Relaxed structures from a DFT study of these cases:
- an O vacancy with 2 N in place of 2 O beside it near the interface of amorphous HfO2 on amorphous InGaZn4O7
- an O vacancy near the interface of amorphous HfO2 on amorphous InGaZn4O7

They can include metastable forms and reference structures, such as a clean host or a free molecule. Learned potentials proposed many of the starting structures, and made any amorphous part.

A periodic cell (Ga11Hf40In11N2O154Zn44, charge +3, net moment 1 μB), relaxed in r2SCAN:
262
Lattice="11 0 0 0 11 0 0 0 26.5684" pbc="T T T"
O 4.369 8.519 0.232
O 10.942 7.051 0.521
O 2.942 6.404 0.665
O 9.712 9.433 0.823
In 1.398 2.449 0.871
O 6.724 8.928 1.017
Zn 7.31 7.069 1.127
Zn 0.159 10.713 1.059
O 6.143 5.508 1.301
Zn 5.851 1.767 1.513
O 1.216 4.424 1.495
Zn 2.824 8.289 1.505
O 1.841 9.895 1.543
O 5.117 10.952 1.545
In 7.996 10.462 1.586
O 10.805 1.512 2.036
Zn 4.406 5.979 2.017
Zn 3.272 0.021 2.219
O 7.786 1.42 2.213
Zn 10.157 7.87 2.16
O 2.565 1.826 2.513
O 5.349 3.227 2.631
Zn 5.498 9.115 2.619
O 8.848 4.119 2.699
Zn 6.878 4.358 2.714
Ga 9.251 2.353 2.764
O 8.402 7.252 2.785
O 4.196 7.765 2.95
Zn 1.423 5.171 3.227
O 3.4 5.395 3.633
O 7.002 9.991 3.624
Zn 0.922 1.826 3.747
O 0.077 6.542 3.666
In 3.667 3.195 3.773
O 10.185 9.21 3.919
In 8.998 5.72 4.138
O 3.941 10.582 4.066
Zn 8.168 8.687 4.423
Zn 5.731 0.217 4.487
O 9.884 1.916 4.526
O 1.641 3.512 4.474
O 7.035 4.915 4.636
O 2.129 8.404 4.637
Ga 3.53 7.035 4.666
Zn 10.055 10.975 4.721
Ga 0.339 8.006 4.786
O 4.981 2.057 5.079
O 1.179 0.334 5.189
Ga 2.668 10.082 5.228
Zn 6.292 3.397 5.469
O 8.225 7.246 5.687
O 4.959 7.405 5.817
Zn 0.967 4.712 5.905
O 9.977 5.013 5.904
Zn 9.48 3.112 6.114
Zn 6.471 6.182 6.091
O 2.296 6.128 6.171
O 8.848 10.503 6.158
O 5.926 10.861 6.502
O 0.025 8.039 6.616
Ga 1.077 1.431 6.713
Zn 4.614 1.386 6.841
O 7.69 2.48 6.79
O 5.263 4.493 6.878
Zn 5.232 9.002 6.88
Ga 7.616 0.561 6.997
O 0.357 3.081 7.022
O 3.209 9.583 6.965
O 2.773 1.244 7.432
Zn 3.646 5.371 7.379
In 9.395 6.639 7.357
Zn 10.136 9.707 7.394
Zn 1.892 7.772 7.5
O -0.001 0.477 7.883
O 7.496 5.643 7.943
In 6.53 3.72 8.415
Ga 2.558 10.629 8.516
O 5.141 2.102 8.61
Zn 0.591 4.053 8.749
O 3.347 6.942 8.651
O 6.066 8.447 8.7
O 7.605 0.322 8.812
O 10.624 5.71 8.82
O 9.288 8.528 8.769
O 2.544 4.254 8.902
O 1.43 9.209 8.903
Zn 3.228 2.472 9.255
Zn 4.211 8.444 9.524
Zn 5.721 0.537 9.573
Ga 0.162 1.244 9.6
In 6.624 6.573 9.617
O 4.088 10.387 9.686
O 1.956 0.935 9.873
In 7.675 9.434 9.918
O 5.269 5.023 10.083
O 10.799 2.95 10.196
In 10.847 9.139 10.234
In 3.21 5.673 10.348
O 7.277 3.135 10.449
O 9.982 0.172 10.465
Zn 8.19 1.385 10.599
Ga 10.258 6.072 10.567
O 8.366 6.058 10.722
O 0.554 7.322 11.023
O 6.828 0.013 11.164
O 3.837 2.297 11.167
Zn 5.456 3.392 11.312
O 3.691 7.591 11.345
O 6.607 7.919 11.332
O 9.121 9.037 11.544
In 3.296 0.208 11.58
Zn 8.144 4.367 11.704
Zn 1.99 8.29 12.047
Zn 10.552 3.018 12.142
O 1.51 10.166 12.073
O 2.47 4.983 12.224
N 10.212 5.177 12.324
Zn 8.324 7.489 12.361
Ga 5.141 8.105 12.433
Zn 9.567 10.783 12.361
O 9.072 1.714 12.549
Zn 2.64 2.968 12.609
O 4.608 9.857 12.749
Zn 6.371 10.737 13.015
O 5.043 3.96 13.134
Zn 0.97 5.763 13.227
N 9.562 6.054 13.211
O 0.898 2.194 13.326
O 3.507 1.145 13.586
O 6.412 1.605 13.696
O 7.944 4.091 13.659
Zn 1.039 0.131 13.763
Zn 3.71 5.363 13.759
O 5.431 6.814 13.764
O 1.45 7.599 13.791
O 7.19 9.11 13.987
Ga 8.166 2.238 14.1
O 10.206 10.164 14.069
Zn 6.316 5.022 14.165
Zn 10.72 8.249 14.378
Hf 4.766 2.389 14.605
O 2.888 3.508 14.675
Zn 3.941 10.605 14.774
O 0.344 5.017 14.948
Hf 0.868 3.081 15.241
O 2.02 10.232 15.238
Hf 9.307 5.239 15.26
O 4.427 8.778 15.277
O 9.612 3.185 15.358
Hf 8.576 9.928 15.378
O 8.262 0.964 15.546
O 3.126 6.146 15.473
O 9.146 7.81 15.525
Hf 6.185 7.852 15.507
Hf 2.522 8.084 15.604
O 7.276 5.903 15.69
O 5.23 4.035 15.862
O 4.962 0.909 16.061
O 0.236 1.334 16.122
O 0.611 8.323 16.253
O 6.851 9.545 16.552
Hf 3.433 4.661 16.833
O 1.942 3.37 16.973
O 9.729 10.003 16.976
Hf 0.908 10.526 17.042
Hf 9.261 1.953 17.146
O 5.339 6.848 17.145
O 9.734 5.824 17.227
O 7.863 3.473 17.438
Hf 6.545 4.946 17.461
Hf 10.155 7.795 17.535
O 2.757 8.715 17.508
Hf 6 0.125 17.573
O 2.16 0.666 18.029
O 10.478 3.388 18.059
O 2.912 5.982 18.293
O 7.825 0.694 18.445
O 10.513 0.866 18.449
O 4.872 4.176 18.373
Hf 4.078 7.677 18.535
Hf 1.117 2.248 18.601
O 8.618 8.446 18.709
O 0.218 9.323 18.709
O 4.979 9.81 18.672
O 7.598 5.83 18.903
O 5.365 1.47 19.168
Hf 9.439 4.857 19.157
O 0.392 6.848 19.286
Hf 9.439 10.379 19.415
O 2.343 3.646 19.497
O 5.632 7.384 19.876
Hf 4.262 3.199 20.088
Hf 1.811 5.511 20.123
O 8.649 3.303 20.158
Hf 7.683 7.55 20.285
Hf 7.223 1.786 20.433
O 2.912 7.477 20.407
Hf 1.11 8.644 20.365
O 2.472 10.181 20.405
Hf 4.399 10.824 20.356
O 0.719 1.889 20.587
O 10.906 4.559 20.646
O 8.991 0.844 20.802
O 8.985 6.208 20.944
O 8.638 9.239 21.04
O -0.001 10.259 21.028
O 3.462 1.509 21.065
O 5.989 3.343 21.088
O 3.691 4.998 21.178
O 6.227 0.251 21.294
Hf 10.045 2.511 21.533
Hf 4.751 7.271 21.706
Hf 1.662 0.535 21.811
O 4.614 9.382 21.817
O 0.001 7.897 22.039
O 1.434 5.879 22.238
O 6.716 8.025 22.195
Hf 10.233 5.77 22.471
O 7.85 2.374 22.554
O 5.879 5.811 22.61
Hf 9.822 9.748 22.716
O 10.884 1.044 22.896
O 1.814 9.608 22.942
Hf 6.291 10.005 22.904
O 1.822 3.266 23.017
Hf 6.59 3.97 23.001
O 10.31 3.79 23.103
Hf 3.047 4.683 23.156
O 3.555 7.134 23.327
O 8.167 10.713 23.428
O 8.312 5.358 23.512
Hf 1.525 7.634 23.493
O 4.665 3.419 23.631
O 8.86 8.133 23.73
O 2.359 0.945 23.759
Hf 7.136 7.004 24.085
O 5.67 0.512 24.188
Hf 0.597 2.378 24.448
O 10.959 6.604 24.46
Hf 7.793 1.344 24.636
O 5.876 8.736 24.577
O 10.843 9.522 24.59
Hf 4.039 1.855 24.901
O 7.208 3.395 24.938
Zn 9.176 4.002 24.882
O 2.467 5.62 24.874
O 9.572 1.953 25.016
Hf 1.854 10.358 24.966
O 5.595 5.984 25.21
O 2.199 8.353 25.277
Hf 3.94 7.1 25.497
O 2.401 2.821 25.644
Hf 9.857 8.038 25.614
O 0 3.995 25.702
O 3.653 10.964 25.761
O 8.147 7.03 25.916
O 0.814 0.783 26.026
O 7.306 0.207 26.238
Hf 5.499 10.088 26.194
Zn 5.925 4.319 26.264
O 5.145 2.522 26.393
Hf 1.089 5.564 26.412

A periodic cell (Ga11Hf40In11N2O154Zn44), relaxed in r2SCAN:
262
Lattice="11 0 0 0 11 0 0 0 26.5684" pbc="T T T"
O 4.346 8.56 0.238
O 10.927 7.073 0.535
O 2.931 6.428 0.688
O 9.704 9.453 0.829
In 1.421 2.452 0.87
O 6.725 8.922 0.987
Zn 7.327 7.065 1.138
Zn 0.162 10.719 1.06
O 6.16 5.505 1.324
Zn 5.878 1.764 1.481
O 1.214 4.423 1.489
O 5.14 10.954 1.545
Zn 2.833 8.297 1.554
O 1.84 9.902 1.561
In 7.981 10.457 1.589
O 10.824 1.516 2.022
Zn 4.416 5.971 2.012
Zn 3.296 0.016 2.207
O 7.795 1.411 2.235
Zn 10.15 7.875 2.178
O 2.602 1.82 2.491
O 5.358 3.213 2.6
Zn 5.517 9.092 2.613
O 8.857 4.093 2.706
Zn 6.884 4.336 2.739
Ga 9.27 2.331 2.779
O 8.408 7.23 2.79
O 4.227 7.736 2.953
Zn 1.45 5.135 3.237
O 3.432 5.359 3.623
O 7.031 9.956 3.611
Zn 0.954 1.802 3.725
O 0.096 6.49 3.651
In 3.709 3.167 3.785
O 10.237 9.155 3.906
O 3.987 10.529 4.031
In 9.002 5.7 4.148
Zn 5.763 0.187 4.479
O 9.925 1.849 4.511
O 1.68 3.48 4.452
Zn 8.202 8.716 4.522
O 2.174 8.341 4.595
O 7.041 4.871 4.653
Ga 3.567 6.971 4.694
Zn 10.133 10.918 4.726
Ga 0.389 7.94 4.77
O 1.253 0.276 5.096
O 5.02 2.019 5.072
Ga 2.728 10.009 5.205
Zn 6.354 3.339 5.536
O 8.257 7.199 5.696
O 5.015 7.356 5.802
Zn 0.987 4.66 5.922
O 9.994 4.936 5.87
Zn 9.52 3.038 6.123
Zn 6.496 6.117 6.145
O 8.844 10.372 6.081
O 2.347 6.056 6.16
O 5.962 10.796 6.473
Ga 1.16 1.35 6.639
O 0.07 7.945 6.583
O 7.738 2.387 6.747
Zn 4.672 1.327 6.845
O 0.414 2.982 6.935
O 5.288 4.423 6.91
Zn 5.271 8.93 6.921
O 3.271 9.518 6.929
Ga 7.66 0.478 6.966
O 2.827 1.155 7.392
Zn 3.646 5.269 7.432
In 9.426 6.562 7.368
Zn 10.149 9.573 7.358
Zn 1.865 7.637 7.575
O 0.067 0.29 7.692
O 7.532 5.577 7.95
In 6.515 3.694 8.517
Ga 2.629 10.53 8.495
O 5.18 2.024 8.614
O 10.813 5.653 8.649
O 3.367 6.861 8.664
O 6.123 8.367 8.701
O 9.339 8.437 8.738
O 7.677 0.249 8.772
Zn 0.566 3.857 8.757
O 2.541 4.154 8.899
O 1.461 9.136 8.883
Zn 3.27 2.399 9.282
Ga 0.168 0.968 9.421
Zn 5.784 0.473 9.594
Zn 4.289 8.357 9.554
In 6.749 6.506 9.69
O 4.138 10.323 9.66
O 1.976 0.86 9.823
O 10.499 2.593 9.79
In 7.761 9.379 9.934
O 5.32 4.97 10.061
In 10.915 8.989 10.294
In 3.231 5.6 10.379
O 10.049 10.979 10.431
Zn 8.298 1.417 10.517
O 7.333 3.153 10.496
Ga 10.466 5.831 10.456
O 8.57 6.103 10.697
O 0.665 7.179 10.99
O 6.924 0.015 11.133
O 3.875 2.26 11.19
O 3.816 7.526 11.338
O 6.703 7.871 11.336
Zn 5.546 3.384 11.43
O 9.159 8.942 11.536
In 3.302 0.153 11.599
Zn 8.575 4.332 11.694
N 10.566 4.532 11.777
Zn 10.698 2.655 11.855
O 1.552 10.011 12.025
Zn 2.094 8.12 12.079
O 2.465 4.974 12.19
Zn 8.43 7.352 12.378
Ga 5.242 8.126 12.438
Zn 9.432 10.671 12.354
O 9.068 1.59 12.542
Zn 2.553 2.989 12.501
O 4.661 9.85 12.644
Zn 6.314 10.887 12.979
Zn 0.386 5.756 13.075
O 5.034 4.085 13.184
O 0.916 1.95 13.27
O 3.609 1.05 13.601
O 6.409 1.754 13.631
O 8.02 4.185 13.619
Zn 0.997 10.96 13.686
Zn 3.445 5.302 13.83
N 9.559 6.667 13.759
O 5.613 6.967 13.824
O 1.527 7.536 13.805
Zn 6.381 5.169 14.005
O 7.115 9.383 14.012
Ga 8.195 2.322 14.056
O 10.127 10.127 14.112
Zn 10.617 8.176 14.265
O 2.833 3.421 14.497
Hf 4.728 2.456 14.58
O 0.355 4.897 14.914
Zn 3.936 10.604 14.873
Hf 0.856 3.002 15.125
Hf 9.307 5.269 15.189
O 9.597 3.112 15.294
O 4.346 8.771 15.316
O 1.956 10.226 15.254
Hf 8.448 10.13 15.382
O 8.074 1.125 15.644
O 3.113 6.107 15.581
Hf 6.304 7.927 15.558
Hf 2.443 8.05 15.571
O 7.234 5.844 15.697
O 5.118 4.022 15.978
O 8.44 8.136 15.993
O 4.867 1.053 16.109
O 0.407 8.326 16.168
O 0.221 1.386 16.259
O 6.649 9.792 16.559
O 1.965 3.318 16.865
Hf 3.404 4.663 16.977
O 9.685 10.235 16.982
Hf 0.868 10.495 17.022
Hf 9.246 2.013 17.156
O 9.71 5.964 17.18
O 5.38 6.967 17.193
Hf 6.524 5.018 17.444
Hf 9.863 7.963 17.418
O 2.583 8.725 17.532
Hf 5.93 0.283 17.59
O 7.934 3.611 17.56
O 10.491 3.496 18.035
O 2.1 0.629 18.061
O 2.937 6.075 18.36
O 7.763 0.817 18.537
Hf 1.107 2.27 18.51
O 4.899 4.273 18.477
Hf 4.062 7.812 18.5
O 10.424 1.017 18.583
O 0.092 9.349 18.698
O 4.882 9.923 18.686
O 8.495 8.642 18.794
O 7.586 5.955 18.881
Hf 9.392 4.902 19.086
O 5.304 1.57 19.258
O 2.364 3.705 19.368
O 0.429 6.884 19.434
Hf 9.389 10.494 19.456
O 5.591 7.483 19.898
Hf 4.242 3.251 20.119
Hf 1.816 5.568 20.121
O 8.633 3.386 20.222
Hf 7.641 7.625 20.3
Hf 1.064 8.676 20.322
O 2.902 7.552 20.446
O 2.459 10.221 20.433
Hf 4.38 10.885 20.402
Hf 7.208 1.873 20.488
O 0.787 1.96 20.574
O 10.886 4.585 20.636
O 8.975 0.932 20.895
O 8.982 6.287 20.91
O 10.976 10.312 21.026
O 3.447 1.558 21.137
O 5.971 3.438 21.119
O 8.565 9.34 21.138
O 3.641 5.02 21.208
O 6.234 0.285 21.306
Hf 10.111 2.585 21.471
Hf 4.703 7.357 21.716
Hf 1.654 0.575 21.808
O 4.609 9.446 21.874
O 10.963 7.968 22.06
O 6.691 8.047 22.211
O 1.402 5.93 22.255
Hf 10.225 5.803 22.404
O 7.724 2.399 22.631
O 5.798 5.872 22.648
Hf 9.813 9.825 22.725
O 10.886 1.101 22.894
Hf 6.358 10.035 22.891
O 1.793 3.327 23.04
Hf 6.553 4.04 23.027
O 1.794 9.661 22.973
O 10.273 3.829 23.084
Hf 3.027 4.738 23.175
O 3.51 7.174 23.35
O 8.282 5.421 23.468
Hf 1.48 7.687 23.494
O 8.184 10.795 23.491
O 4.638 3.464 23.658
O 2.348 0.99 23.771
O 8.8 8.228 23.781
Hf 7.108 7.043 24.103
O 5.658 0.522 24.2
Hf 0.574 2.415 24.448
O 10.927 6.651 24.463
O 5.874 8.772 24.58
O 10.835 9.556 24.612
Hf 7.761 1.424 24.653
Hf 4.026 1.874 24.889
Zn 9.167 4.074 24.856
O 2.448 5.647 24.905
O 9.553 2.007 25.023
O 7.212 3.494 24.979
Hf 1.841 10.39 24.969
O 5.567 6.031 25.246
O 2.169 8.385 25.292
Hf 3.904 7.138 25.511
O 2.395 2.849 25.647
Hf 9.836 8.065 25.615
O 10.982 4.046 25.685
O 3.638 10.997 25.777
O 8.15 7.005 25.922
O 0.798 0.812 26.03
Hf 5.493 10.118 26.176
O 7.279 0.261 26.264
Zn 5.921 4.351 26.286
O 5.15 2.536 26.376
Hf 1.069 5.589 26.428

A periodic cell (Ga11Hf40In11N2O154Zn44, charge -1, net moment 1 μB), relaxed in r2SCAN:
262
Lattice="11 0 0 0 11 0 0 0 26.5684" pbc="T T T"
O 4.355 8.594 0.089
O 10.901 7.095 0.54
O 2.918 6.436 0.65
In 1.45 2.496 0.855
O 6.719 8.954 0.921
O 9.682 9.475 0.868
Zn 7.308 7.102 1.137
Zn 0.099 10.783 1.077
O 6.152 5.537 1.31
O 1.867 9.973 1.28
Zn 5.857 1.781 1.457
O 1.227 4.457 1.473
Zn 2.853 8.354 1.456
O 5.142 10.966 1.492
In 7.952 10.483 1.599
O 10.829 1.558 2.015
Zn 4.401 5.98 1.982
Zn 3.294 0.041 2.13
Zn 10.136 7.897 2.193
O 7.765 1.435 2.272
O 2.602 1.833 2.472
O 5.338 3.259 2.541
Zn 5.504 9.128 2.552
O 8.868 4.114 2.652
Zn 6.89 4.347 2.711
Ga 9.263 2.35 2.773
O 8.391 7.242 2.78
O 4.199 7.777 2.845
Zn 1.434 5.149 3.233
O 3.421 5.392 3.596
O 0.088 6.505 3.618
O 7.028 9.942 3.577
Zn 0.954 1.828 3.728
In 3.716 3.192 3.767
O 10.258 9.164 3.885
O 3.985 10.539 3.964
In 9.02 5.693 4.123
Zn 5.777 0.234 4.388
O 1.69 3.511 4.434
O 9.935 1.861 4.498
O 2.179 8.34 4.528
Zn 8.201 8.702 4.502
O 7.072 4.857 4.618
Ga 3.584 7 4.626
Zn 10.142 10.927 4.709
Ga 0.396 7.94 4.753
O 5.032 2.041 5.023
O 1.27 0.275 5.076
Ga 2.743 10.005 5.158
Zn 6.382 3.337 5.515
O 8.288 7.176 5.667
O 5.072 7.36 5.65
O 10.055 4.932 5.838
Zn 1.044 4.659 5.943
Zn 9.566 3.043 6.116
Zn 6.53 6.115 6.118
O 8.877 10.351 6.068
O 2.401 6.078 6.219
O 6.011 10.821 6.37
Ga 1.191 1.314 6.647
O 0.109 7.912 6.561
O 7.779 2.388 6.732
Zn 5.383 8.95 6.707
Zn 4.692 1.29 6.779
Ga 7.692 0.474 6.936
O 0.459 2.957 6.928
O 5.365 4.465 6.891
O 3.315 9.446 6.859
In 9.488 6.532 7.327
Zn 10.193 9.539 7.326
O 2.867 1.077 7.384
Zn 3.696 5.223 7.441
Zn 1.994 7.632 7.551
O 0.109 0.249 7.7
O 7.656 5.479 7.931
O 6.379 8.295 8.296
O 5.255 1.988 8.51
In 6.62 3.614 8.456
Ga 2.708 10.426 8.456
O 7.737 0.249 8.749
O 10.761 5.548 8.688
O 9.396 8.382 8.711
Zn 0.616 3.796 8.764
O 2.61 4.075 8.83
O 3.513 6.848 8.796
O 1.495 9.07 8.839
Zn 3.358 2.329 9.238
Ga 0.271 0.854 9.446
Zn 4.661 8.314 9.361
In 6.809 6.413 9.598
O 4.244 10.214 9.579
Zn 5.791 0.56 9.684
O 2.079 0.76 9.836
O 10.584 2.478 9.802
In 7.703 9.32 9.774
O 5.417 4.841 10.033
In 10.908 8.874 10.246
Zn 8.401 1.355 10.425
In 3.356 5.457 10.382
O 10.149 10.831 10.435
O 7.424 3.07 10.477
Ga 10.403 5.767 10.475
O 8.476 6.097 10.846
O 6.059 7.976 10.796
O 0.586 7.11 11.006
O 4.18 1.976 11.058
O 6.991 10.968 11.114
Zn 5.64 3.314 11.42
O 8.914 8.829 11.496
In 3.38 10.936 11.516
Zn 8.563 4.218 11.696
Zn 10.814 2.605 11.828
N 10.512 4.462 11.772
O 2.509 4.466 11.955
O 1.663 9.76 11.957
O 3.742 6.863 12.104
Zn 2.053 7.868 12.116
Zn 9.354 10.55 12.252
Zn 2.776 2.607 12.374
O 9.142 1.485 12.495
Zn 8.428 7.266 12.536
Ga 5.208 7.931 12.468
O 4.749 9.713 12.605
Zn 6.4 10.761 12.94
O 1.064 1.727 13.042
O 5.184 4.021 13.212
Zn 0.131 5.582 13.192
O 3.702 0.927 13.546
Zn 3.433 5.179 13.532
O 6.524 7.098 13.468
Zn 1.093 10.794 13.591
O 6.449 1.62 13.654
O 8.154 4.027 13.68
O 1.424 7.154 13.8
Ga 8.173 2.198 13.924
N 9.547 6.605 13.949
O 10.213 9.945 13.946
Zn 6.515 5.144 13.951
O 2.99 3.266 14.381
Zn 10.71 8.041 14.381
O 7.067 9.69 14.465
Hf 4.815 2.321 14.639
Zn 4.094 10.279 14.607
O 10.817 4.064 14.849
O 4.471 8.309 14.865
Hf 1.184 2.685 14.981
O 2.126 9.878 15
Hf 9.226 5.215 15.381
O 3.117 5.821 15.423
Hf 2.555 7.774 15.414
Hf 8.814 10.202 15.359
O 8.631 1.255 15.515
Hf 6.468 7.847 15.567
O 7.199 5.88 15.675
O 0.717 1.015 15.84
O 4.954 0.743 16.034
O 5.105 3.779 16.099
O 0.635 7.992 16.214
O 8.416 8.315 16.19
O 8.125 3.723 16.373
O 1.911 3.349 16.828
O 10.166 9.975 16.767
Hf 1.248 10.326 16.921
Hf 3.422 4.699 17.074
O 5.305 6.555 17.061
O 5.859 9.1 17.1
O 9.781 5.977 17.203
O 2.854 8.805 17.245
Hf 6.577 4.74 17.426
Hf 8.75 2.139 17.462
Hf 10.101 7.963 17.51
Hf 5.717 0.039 17.715
O 7.703 0.311 18.102
O 2.091 0.682 18.113
O 10.206 3.479 18.221
Hf 4.387 7.915 18.222
O 10.324 0.991 18.272
Hf 0.981 2.278 18.444
O 2.934 6.234 18.353
O 7.255 2.946 18.526
O 4.858 4.288 18.546
O 0.321 9.383 18.714
O 7.639 5.896 18.813
O 8.736 8.667 18.922
O 4.638 9.912 19.009
Hf 9.534 5.166 19.24
O 5.158 1.499 19.275
O 2.269 3.798 19.275
O 0.218 6.822 19.312
Hf 9.449 10.568 19.446
O 5.571 7.458 19.858
Hf 4.116 3.275 20.105
Hf 1.799 5.671 20.095
Hf 7.621 7.68 20.276
Hf 1.067 8.795 20.445
O 8.911 1.208 20.534
O 0.657 1.988 20.48
Hf 7.118 2.151 20.473
O 8.587 3.774 20.548
O 2.723 7.575 20.643
O 2.375 10.333 20.631
Hf 4.336 10.991 20.619
O 10.935 4.663 20.744
O 8.973 6.449 20.97
O 10.827 10.375 21.033
O 3.341 1.682 21.236
O 5.795 3.518 21.18
O 3.513 4.999 21.221
O 8.32 9.558 21.24
O 6.233 0.459 21.336
Hf 10.045 2.751 21.487
Hf 4.661 7.398 21.704
Hf 1.555 0.751 21.871
O 4.693 9.469 21.935
O 6.699 7.984 22.149
O 10.924 7.99 22.062
O 1.353 5.928 22.327
Hf 10.164 5.876 22.507
O 7.7 2.492 22.629
O 5.711 5.911 22.658
Hf 6.626 10.015 22.694
Hf 9.884 9.857 22.849
O 10.76 1.164 22.889
O 1.663 3.193 22.914
Hf 6.49 4.106 23.046
O 1.55 9.716 23.031
O 10.236 3.906 23.169
Hf 2.865 4.635 23.153
O 3.526 7.302 23.384
O 8.233 5.478 23.479
Hf 1.492 7.694 23.484
O 8.28 10.903 23.529
O 4.564 3.503 23.661
O 2.28 0.973 23.827
O 8.8 8.278 23.77
Hf 7.075 7.094 24.117
O 5.697 0.607 24.189
Hf 0.473 2.434 24.492
O 10.89 6.713 24.461
O 6.066 8.901 24.49
Hf 7.69 1.479 24.657
O 2.384 5.664 24.843
O 10.724 9.69 24.761
Hf 4.023 1.873 24.857
Zn 9.103 4.122 24.908
O 7.154 3.557 24.994
O 9.492 2.08 25.082
Hf 1.8 10.405 25.083
O 5.563 6.084 25.246
O 2.075 8.37 25.307
Hf 3.861 7.114 25.483
O 2.354 2.916 25.572
O 3.648 0.016 25.746
O 10.942 4.099 25.706
Hf 9.807 8.106 25.66
O 8.139 7.024 25.917
O 0.757 0.889 26.051
Hf 5.533 10.16 26.068
O 7.278 0.333 26.285
Zn 5.878 4.375 26.306
O 5.087 2.569 26.367
Hf 1.047 5.623 26.422
